Relaxed surfaces of IrCo32B31 (Cm)

Miller indices refer to the conventional cell with roughly a = 10.3 Å, b = 12.3 Å, c = 7.8 Å, beta = 90.1°. A slab's termination, or an adsorbate's site, needn't be the most stable one. Unless it was free, the lattice is the bulk crystal's, which may come from another functional.

A (110) slab (62 B, 64 Co and 2 Ir atoms, net moment 7.1 μB), relaxed in r2SCAN with the first 64 atoms held:
128
Lattice="7.86 0 0 0.0768 8.0404 0 0 0 28.9258" pbc="T T F"
B 7.456 0.403 11.043
B 3.48 0.403 11.109
B 2.54 4.399 11.11
B 6.464 4.403 11.1
Co 7.487 6.257 11.226
Co 2.554 2.258 11.279
Co 6.463 2.27 11.265
Co 3.516 6.296 11.274
Co 5.583 7.922 11.402
Co 1.559 7.904 11.642
Co 0.577 3.923 11.654
Co 4.514 3.947 11.688
B 0.584 1.837 11.776
B 1.556 5.785 11.828
B 5.485 5.816 11.799
B 4.54 1.699 11.939
B 6.532 6.718 12.983
Co 7.556 0.695 13.127
B 3.48 2.733 13.08
B 7.456 2.798 13.069
B 2.477 6.712 13.086
Co 3.19 0.636 13.196
Co 2.47 4.574 13.227
Co 6.483 4.699 13.217
Co 5.506 2.53 13.643
Co 1.482 2.297 13.701
Co 4.355 6.068 13.679
Co 0.545 6.277 13.687
B 1.419 0.094 13.837
Ir 5.34 0.144 13.777
B 0.532 4.147 13.824
B 4.405 4.12 13.832
B 2.4 1.07 15.116
B 6.456 1.171 15.092
B 3.442 5.043 15.119
B 7.43 5.067 15.089
Co 3.44 2.926 15.225
Co 2.509 6.977 15.205
Co 7.41 2.98 15.255
Co 6.493 6.803 15.411
Co 0.468 0.55 15.644
Co 1.513 4.599 15.661
Co 5.4 4.578 15.655
Co 4.279 0.592 15.849
B 1.479 2.465 15.821
B 5.408 2.488 15.785
B 0.576 6.446 15.833
B 4.441 6.483 15.789
Co 6.407 1.275 17.122
B 2.463 3.402 17.069
B 6.388 3.411 17.063
B 3.442 7.383 17.098
B 7.43 7.408 17.07
Co 2.394 1.286 17.247
Co 3.455 5.274 17.218
Co 7.375 5.267 17.226
Co 0.5 2.944 17.629
Co 4.437 2.907 17.611
Co 1.513 6.922 17.626
Co 5.4 6.931 17.645
B 0.455 0.768 17.767
B 4.328 0.764 17.795
B 1.504 4.786 17.795
B 5.406 4.786 17.796
B 6.525 7.733 7.229
B 3.508 3.713 7.281
B 7.437 3.711 7.277
B 2.599 7.733 7.256
Co 3.478 1.604 7.424
Co 7.407 1.606 7.409
Co 2.588 5.617 7.419
Co 6.518 5.625 7.421
B 1.524 1.117 7.743
B 5.449 1.122 7.734
B 0.607 5.13 7.747
Co 1.555 3.259 7.787
Co 5.482 3.266 7.786
B 4.532 5.132 7.754
Co 0.624 7.273 7.751
Co 4.538 7.277 7.758
B 2.521 2.059 9.145
B 6.438 2.059 9.137
B 3.56 6.07 9.131
B 7.51 6.075 9.12
Co 6.576 8.003 9.216
Co 3.496 3.969 9.317
Co 7.42 3.978 9.304
Co 2.613 7.995 9.288
Co 0.586 1.589 9.684
Co 4.511 1.577 9.698
Co 1.567 5.586 9.699
Co 5.482 5.599 9.705
B 0.627 7.473 9.831
B 4.522 7.477 9.808
B 1.553 3.451 9.872
B 5.469 3.456 9.873
B 3.408 1.725 19.037
B 7.345 1.727 18.996
B 2.478 5.739 19.026
B 6.405 5.74 19.022
Co 7.375 7.64 19.144
Co 2.479 3.591 19.176
Co 6.399 3.6 19.185
Co 3.437 7.638 19.173
Co 1.418 1.201 19.563
Co 5.357 1.227 19.6
Co 0.53 5.216 19.568
Co 4.449 5.245 19.566
B 0.476 3.128 19.712
B 1.506 7.146 19.739
B 5.444 7.15 19.725
B 4.402 3.108 19.752
B 2.37 0.017 21.121
Co 3.349 1.924 21.123
Co 7.416 1.945 21.069
B 3.404 4.077 21.087
B 7.353 4.077 21.11
Co 2.437 5.922 21.097
Co 6.405 5.903 21.08
B 6.419 8.009 21.083
Co 1.436 3.588 21.431
Co 4.395 7.459 21.446
Co 0.517 7.596 21.437
Co 5.354 3.63 21.453
B 1.413 1.442 21.609
B 4.419 5.443 21.618
B 0.499 5.484 21.603
Ir 5.458 1.309 22.354

A (110) slab (62 B, 64 Co and 2 Ir atoms, net moment 7.4 μB), relaxed in r2SCAN with the first 64 atoms held:
128
Lattice="7.86 0 0 0.0768 8.0404 0 0 0 28.9258" pbc="T T F"
B 3.508 3.713 6.031
B 7.437 3.711 6.027
B 2.599 7.733 6.006
B 6.525 7.733 5.979
Co 3.478 1.604 6.174
Co 7.407 1.606 6.159
Co 2.588 5.617 6.169
Co 6.518 5.625 6.171
B 1.524 1.117 6.493
B 5.449 1.122 6.484
Co 1.555 3.259 6.537
Co 5.482 3.266 6.536
B 0.607 5.13 6.497
B 4.532 5.132 6.504
Co 0.624 7.273 6.501
Co 4.538 7.277 6.508
B 2.521 2.059 7.895
B 6.438 2.059 7.887
B 3.56 6.07 7.881
B 7.51 6.075 7.87
Co 2.613 7.995 8.038
Co 6.576 8.003 7.966
Co 3.496 3.969 8.067
Co 7.42 3.978 8.054
Co 0.586 1.589 8.434
Co 4.511 1.577 8.448
Co 1.567 5.586 8.449
Co 5.482 5.599 8.455
B 1.553 3.451 8.622
B 5.469 3.456 8.623
B 0.627 7.473 8.581
B 4.522 7.477 8.558
B 7.456 0.403 9.793
B 3.48 0.403 9.859
B 2.54 4.399 9.86
B 6.464 4.403 9.85
Co 2.554 2.258 10.029
Co 6.463 2.27 10.015
Co 3.516 6.296 10.024
Co 7.487 6.257 9.976
Co 5.583 7.922 10.152
Co 0.577 3.923 10.404
Co 4.514 3.947 10.438
Co 1.559 7.904 10.392
B 0.584 1.837 10.526
B 5.485 5.816 10.549
B 1.556 5.785 10.578
B 4.54 1.699 10.689
B 6.532 6.718 11.733
B 3.48 2.733 11.83
B 7.456 2.798 11.819
B 2.477 6.712 11.836
Co 3.19 0.636 11.946
Co 7.556 0.695 11.877
Co 2.47 4.574 11.977
Co 6.483 4.699 11.967
Co 5.506 2.53 12.393
Co 4.355 6.068 12.429
Co 0.545 6.277 12.437
Ir 5.34 0.144 12.527
Co 1.482 2.297 12.451
B 1.419 0.094 12.587
B 0.532 4.147 12.574
B 4.405 4.12 12.582
B 7.429 5.067 13.832
B 2.405 1.07 13.868
B 6.434 1.155 13.884
B 3.444 5.042 13.858
Co 3.441 2.917 13.977
Co 7.408 2.971 14.005
Co 2.514 6.992 13.96
Co 6.496 6.806 14.157
Co 0.453 0.562 14.41
Co 1.512 4.599 14.392
Co 5.406 4.572 14.394
B 4.447 6.495 14.526
Co 4.305 0.601 14.622
B 1.474 2.458 14.568
B 5.412 2.479 14.555
B 0.576 6.455 14.58
B 2.458 3.398 15.794
B 6.389 3.401 15.806
B 7.419 7.413 15.826
Co 3.456 5.285 15.928
B 3.456 7.396 15.855
Co 2.41 1.288 15.997
Co 6.377 1.27 15.97
Co 7.381 5.264 15.955
Co 0.494 2.93 16.379
Co 4.426 2.899 16.368
Co 1.505 6.941 16.375
Co 5.407 6.92 16.389
B 0.449 0.783 16.522
B 1.513 4.8 16.492
B 5.422 4.786 16.505
B 4.391 0.773 16.606
B 3.411 1.726 17.798
B 7.351 1.729 17.769
B 2.48 5.741 17.754
B 6.409 5.738 17.761
Co 2.474 3.602 17.901
Co 6.4 3.606 17.923
Co 3.443 7.636 17.927
Co 7.372 7.64 17.906
Co 1.425 1.203 18.315
Co 0.536 5.219 18.294
Co 4.453 5.242 18.291
Co 5.364 1.236 18.405
B 0.48 3.136 18.457
B 4.395 3.12 18.498
B 1.507 7.146 18.484
B 5.445 7.145 18.476
Co 7.43 1.953 19.828
B 3.407 4.084 19.823
Co 2.445 5.924 19.83
Co 6.412 5.901 19.82
B 6.423 8.003 19.847
B 2.378 0.019 19.868
Co 3.354 1.934 19.876
B 7.361 4.08 19.853
Co 1.444 3.594 20.171
Co 5.357 3.635 20.192
Co 4.4 7.468 20.201
Co 0.525 7.597 20.189
B 4.425 5.449 20.349
B 0.509 5.485 20.336
B 1.425 1.447 20.362
Ir 5.469 1.317 21.112

A (110) slab (62 B, 64 Co and 2 Ir atoms, net moment 7.1 μB), relaxed in r2SCAN with the first 64 atoms held:
128
Lattice="7.86 0 0 0.0768 8.0404 0 0 0 28.9258" pbc="T T F"
Ir 5.458 1.309 5.322
B 1.413 1.442 6.067
B 4.419 5.443 6.057
B 0.499 5.484 6.073
Co 1.436 3.588 6.245
Co 5.354 3.63 6.223
Co 4.395 7.459 6.229
Co 0.517 7.596 6.239
B 2.37 0.017 6.555
Co 3.349 1.924 6.553
Co 7.416 1.945 6.607
B 3.404 4.077 6.589
B 7.353 4.077 6.566
Co 2.437 5.922 6.578
Co 6.405 5.903 6.596
B 6.419 8.009 6.593
B 4.402 3.108 7.924
B 1.506 7.146 7.937
B 0.476 3.128 7.964
B 5.444 7.15 7.951
Co 1.418 1.201 8.113
Co 5.357 1.227 8.076
Co 0.53 5.216 8.108
Co 4.449 5.245 8.11
Co 2.479 3.591 8.5
Co 6.399 3.6 8.491
Co 3.437 7.638 8.503
Co 7.375 7.64 8.532
B 3.408 1.725 8.639
B 2.478 5.739 8.649
B 7.345 1.727 8.68
B 6.405 5.74 8.653
B 0.455 0.768 9.909
B 4.328 0.764 9.881
B 1.504 4.786 9.881
B 5.406 4.786 9.88
Co 0.5 2.944 10.047
Co 5.4 6.931 10.031
Co 4.437 2.907 10.065
Co 1.513 6.922 10.05
Co 2.394 1.286 10.429
Co 7.375 5.267 10.45
Co 3.455 5.274 10.458
Co 6.407 1.275 10.554
B 2.463 3.402 10.607
B 6.388 3.411 10.613
B 3.442 7.383 10.578
B 7.43 7.408 10.606
Co 4.279 0.592 11.827
B 0.576 6.446 11.843
B 1.479 2.465 11.855
B 5.408 2.488 11.89
B 4.441 6.483 11.887
Co 0.468 0.55 12.032
Co 1.513 4.599 12.015
Co 5.4 4.578 12.021
Co 6.493 6.803 12.265
Co 7.41 2.98 12.42
Co 3.44 2.926 12.451
Co 2.509 6.977 12.471
B 2.4 1.07 12.56
B 6.456 1.171 12.583
B 3.442 5.043 12.557
B 7.43 5.067 12.587
B 1.424 0.091 13.84
B 0.53 4.145 13.849
B 4.401 4.123 13.845
Ir 5.349 0.145 13.902
Co 1.484 2.292 13.977
Co 5.507 2.533 14.028
Co 4.346 6.074 14.002
Co 0.543 6.275 13.988
Co 2.466 4.574 14.445
Co 3.195 0.625 14.478
Co 6.477 4.702 14.455
Co 7.565 0.685 14.558
B 3.48 2.727 14.591
B 7.455 2.794 14.603
B 2.477 6.713 14.6
B 6.535 6.719 14.703
B 4.547 1.692 15.727
B 0.59 1.836 15.901
B 1.559 5.793 15.853
B 5.477 5.822 15.881
Co 0.569 3.925 16.011
Co 4.505 3.949 15.979
Co 1.575 7.908 16.057
Co 5.584 7.911 16.282
Co 2.554 2.258 16.395
Co 6.47 2.264 16.407
Co 3.526 6.313 16.437
B 2.524 4.402 16.544
Co 7.489 6.26 16.459
B 3.506 0.394 16.564
B 7.469 0.396 16.624
B 6.448 4.402 16.551
B 1.551 3.453 17.796
B 5.469 3.458 17.794
B 0.632 7.475 17.852
B 4.531 7.485 17.887
Co 0.588 1.59 17.991
Co 4.514 1.582 17.975
Co 1.568 5.584 17.976
Co 5.486 5.597 17.97
Co 3.494 3.973 18.35
Co 7.417 3.981 18.361
Co 2.622 8.002 18.397
B 2.524 2.063 18.528
B 6.441 2.063 18.536
Co 6.581 8.007 18.462
B 3.564 6.071 18.551
B 7.512 6.075 18.557
B 1.525 1.12 19.935
B 5.45 1.125 19.942
Co 1.555 3.261 19.883
Co 5.482 3.266 19.883
B 0.608 5.13 19.926
B 4.533 5.132 19.921
Co 0.626 7.274 19.927
Co 4.54 7.277 19.925
Co 3.479 1.606 20.25
Co 7.408 1.609 20.265
Co 2.589 5.616 20.257
Co 6.519 5.624 20.254
B 3.508 3.713 20.388
B 7.437 3.711 20.391
B 2.599 7.734 20.424
B 6.528 7.734 20.448

A (110) slab with H2O added as an adsorbate (62 B, 64 Co, 2 H, 2 Ir and 1 O atoms, net moment 5.7 μB), relaxed in r2SCAN with the first 64 atoms held:
131
Lattice="7.86 0 0 0.0768 8.0404 0 0 0 28.9258" pbc="T T F"
B 3.508 3.713 6.031
B 7.437 3.711 6.027
B 2.599 7.733 6.006
B 6.525 7.733 5.979
Co 3.478 1.604 6.174
Co 7.407 1.606 6.159
Co 2.588 5.617 6.169
Co 6.518 5.625 6.171
B 1.524 1.117 6.493
B 5.449 1.122 6.484
Co 1.555 3.259 6.537
Co 5.482 3.266 6.536
B 0.607 5.13 6.497
B 4.532 5.132 6.504
Co 0.624 7.273 6.501
Co 4.538 7.277 6.508
B 2.521 2.059 7.895
B 6.438 2.059 7.887
B 3.56 6.07 7.881
B 7.51 6.075 7.87
Co 2.613 7.995 8.038
Co 6.576 8.003 7.966
Co 3.496 3.969 8.067
Co 7.42 3.978 8.054
Co 0.586 1.589 8.434
Co 4.511 1.577 8.448
Co 1.567 5.586 8.449
Co 5.482 5.599 8.455
B 1.553 3.451 8.622
B 5.469 3.456 8.623
B 0.627 7.473 8.581
B 4.522 7.477 8.558
B 7.456 0.403 9.793
B 3.48 0.403 9.859
B 2.54 4.399 9.86
B 6.464 4.403 9.85
Co 2.554 2.258 10.029
Co 6.463 2.27 10.015
Co 3.516 6.296 10.024
Co 7.487 6.257 9.976
Co 5.583 7.922 10.152
Co 0.577 3.923 10.404
Co 4.514 3.947 10.438
Co 1.559 7.904 10.392
B 0.584 1.837 10.526
B 5.485 5.816 10.549
B 1.556 5.785 10.578
B 4.54 1.699 10.689
B 6.532 6.718 11.733
B 3.48 2.733 11.83
B 7.456 2.798 11.819
B 2.477 6.712 11.836
Co 3.19 0.636 11.946
Co 7.556 0.695 11.877
Co 2.47 4.574 11.977
Co 6.483 4.699 11.967
Co 5.506 2.53 12.393
Co 4.355 6.068 12.429
Co 0.545 6.277 12.437
Ir 5.34 0.144 12.527
Co 1.482 2.297 12.451
B 1.419 0.094 12.587
B 0.532 4.147 12.574
B 4.405 4.12 12.582
B 7.428 5.067 13.833
B 2.405 1.07 13.869
B 6.434 1.155 13.883
B 3.443 5.042 13.858
Co 3.441 2.916 13.976
Co 7.407 2.97 14.004
Co 2.514 6.991 13.96
Co 6.496 6.805 14.157
Co 0.454 0.562 14.409
Co 1.512 4.598 14.391
Co 5.406 4.573 14.393
B 4.447 6.495 14.527
Co 4.305 0.602 14.626
B 1.475 2.456 14.57
B 5.412 2.479 14.554
B 0.576 6.454 14.58
B 2.459 3.396 15.793
B 6.387 3.403 15.803
B 7.419 7.412 15.825
Co 3.455 5.282 15.928
B 3.455 7.394 15.854
Co 2.408 1.282 15.999
Co 6.378 1.269 15.968
Co 7.38 5.263 15.956
Co 0.493 2.929 16.377
Co 4.426 2.894 16.371
Co 1.505 6.939 16.372
Co 5.406 6.92 16.386
B 0.447 0.78 16.521
B 1.511 4.799 16.491
B 5.42 4.785 16.505
B 4.394 0.767 16.61
B 3.41 1.72 17.803
B 7.346 1.729 17.764
B 2.48 5.741 17.752
B 6.406 5.739 17.758
Co 2.472 3.599 17.895
Co 6.4 3.609 17.92
Co 3.44 7.631 17.925
Co 7.371 7.635 17.904
Co 1.425 1.203 18.315
Co 0.539 5.224 18.298
Co 4.447 5.243 18.29
Co 5.356 1.226 18.404
B 0.478 3.137 18.453
B 4.388 3.115 18.485
B 1.508 7.149 18.482
B 5.438 7.147 18.474
Co 7.435 1.947 19.808
B 3.4 4.091 19.809
B 7.361 4.08 19.85
Co 2.448 5.935 19.833
Co 6.406 5.901 19.818
B 6.409 8.003 19.831
B 2.374 0.027 19.873
Co 3.36 1.934 19.888
Co 1.446 3.598 20.164
Co 5.336 3.639 20.165
Co 4.403 7.492 20.203
Co 0.518 7.593 20.182
B 0.505 5.486 20.34
B 4.426 5.464 20.348
B 1.423 1.455 20.361
Ir 5.509 1.333 21.144
H 7.289 2.192 22.789
H 6.134 3.185 22.944
O 6.341 2.24 22.996

A (110) slab with NH3 added as an adsorbate (62 B, 64 Co, 3 H, 2 Ir and 1 N atoms, net moment 5.7 μB), relaxed in r2SCAN with the first 64 atoms held:
132
Lattice="7.86 0 0 0.0768 8.0404 0 0 0 28.9258" pbc="T T F"
B 3.508 3.713 6.031
B 7.437 3.711 6.027
B 2.599 7.733 6.006
B 6.525 7.733 5.979
Co 3.478 1.604 6.174
Co 7.407 1.606 6.159
Co 2.588 5.617 6.169
Co 6.518 5.625 6.171
B 1.524 1.117 6.493
B 5.449 1.122 6.484
Co 1.555 3.259 6.537
Co 5.482 3.266 6.536
B 0.607 5.13 6.497
B 4.532 5.132 6.504
Co 0.624 7.273 6.501
Co 4.538 7.277 6.508
B 2.521 2.059 7.895
B 6.438 2.059 7.887
B 3.56 6.07 7.881
B 7.51 6.075 7.87
Co 2.613 7.995 8.038
Co 6.576 8.003 7.966
Co 3.496 3.969 8.067
Co 7.42 3.978 8.054
Co 0.586 1.589 8.434
Co 4.511 1.577 8.448
Co 1.567 5.586 8.449
Co 5.482 5.599 8.455
B 1.553 3.451 8.622
B 5.469 3.456 8.623
B 0.627 7.473 8.581
B 4.522 7.477 8.558
B 7.456 0.403 9.793
B 3.48 0.403 9.859
B 2.54 4.399 9.86
B 6.464 4.403 9.85
Co 2.554 2.258 10.029
Co 6.463 2.27 10.015
Co 3.516 6.296 10.024
Co 7.487 6.257 9.976
Co 5.583 7.922 10.152
Co 0.577 3.923 10.404
Co 4.514 3.947 10.438
Co 1.559 7.904 10.392
B 0.584 1.837 10.526
B 5.485 5.816 10.549
B 1.556 5.785 10.578
B 4.54 1.699 10.689
B 6.532 6.718 11.733
B 3.48 2.733 11.83
B 7.456 2.798 11.819
B 2.477 6.712 11.836
Co 3.19 0.636 11.946
Co 7.556 0.695 11.877
Co 2.47 4.574 11.977
Co 6.483 4.699 11.967
Co 5.506 2.53 12.393
Co 4.355 6.068 12.429
Co 0.545 6.277 12.437
Ir 5.34 0.144 12.527
Co 1.482 2.297 12.451
B 1.419 0.094 12.587
B 0.532 4.147 12.574
B 4.405 4.12 12.582
B 7.428 5.067 13.833
B 2.404 1.07 13.869
B 6.433 1.156 13.883
B 3.443 5.043 13.858
Co 3.441 2.917 13.976
Co 7.407 2.971 14.004
Co 2.514 6.991 13.959
Co 6.496 6.805 14.156
Co 0.453 0.563 14.409
Co 1.512 4.599 14.392
Co 5.405 4.572 14.394
B 4.446 6.495 14.527
Co 4.303 0.603 14.623
B 1.474 2.457 14.57
B 5.411 2.479 14.554
B 0.576 6.455 14.579
B 2.458 3.397 15.794
B 6.387 3.403 15.805
B 7.419 7.413 15.824
Co 3.454 5.282 15.928
B 3.454 7.395 15.852
Co 2.407 1.284 15.999
Co 6.377 1.271 15.966
Co 7.38 5.264 15.955
Co 0.491 2.929 16.38
Co 4.426 2.894 16.374
Co 1.504 6.939 16.37
Co 5.406 6.921 16.385
B 0.445 0.782 16.52
B 1.51 4.799 16.492
B 5.42 4.787 16.507
B 4.392 0.769 16.605
B 3.41 1.722 17.805
B 7.342 1.728 17.769
B 2.479 5.742 17.751
B 6.408 5.739 17.757
Co 2.473 3.601 17.895
Co 6.397 3.611 17.921
Co 3.439 7.635 17.92
Co 7.373 7.635 17.899
Co 1.422 1.204 18.315
Co 0.539 5.224 18.298
Co 4.448 5.247 18.291
Co 5.357 1.223 18.402
B 0.475 3.138 18.455
B 4.39 3.117 18.491
B 1.509 7.149 18.481
B 5.44 7.148 18.472
Co 7.433 1.95 19.816
B 3.402 4.094 19.809
Co 2.446 5.935 19.836
Co 6.411 5.907 19.816
B 6.413 8.006 19.826
B 2.375 0.027 19.873
Co 3.357 1.939 19.883
B 7.363 4.083 19.853
Co 1.446 3.599 20.164
Co 5.341 3.65 20.174
Co 4.403 7.478 20.192
Co 0.518 7.594 20.18
B 0.507 5.486 20.344
B 1.424 1.455 20.361
B 4.425 5.468 20.353
Ir 5.486 1.343 21.134
H 6.911 2.781 22.779
N 6.163 2.128 23.004
H 5.44 2.63 23.508
H 6.54 1.401 23.602
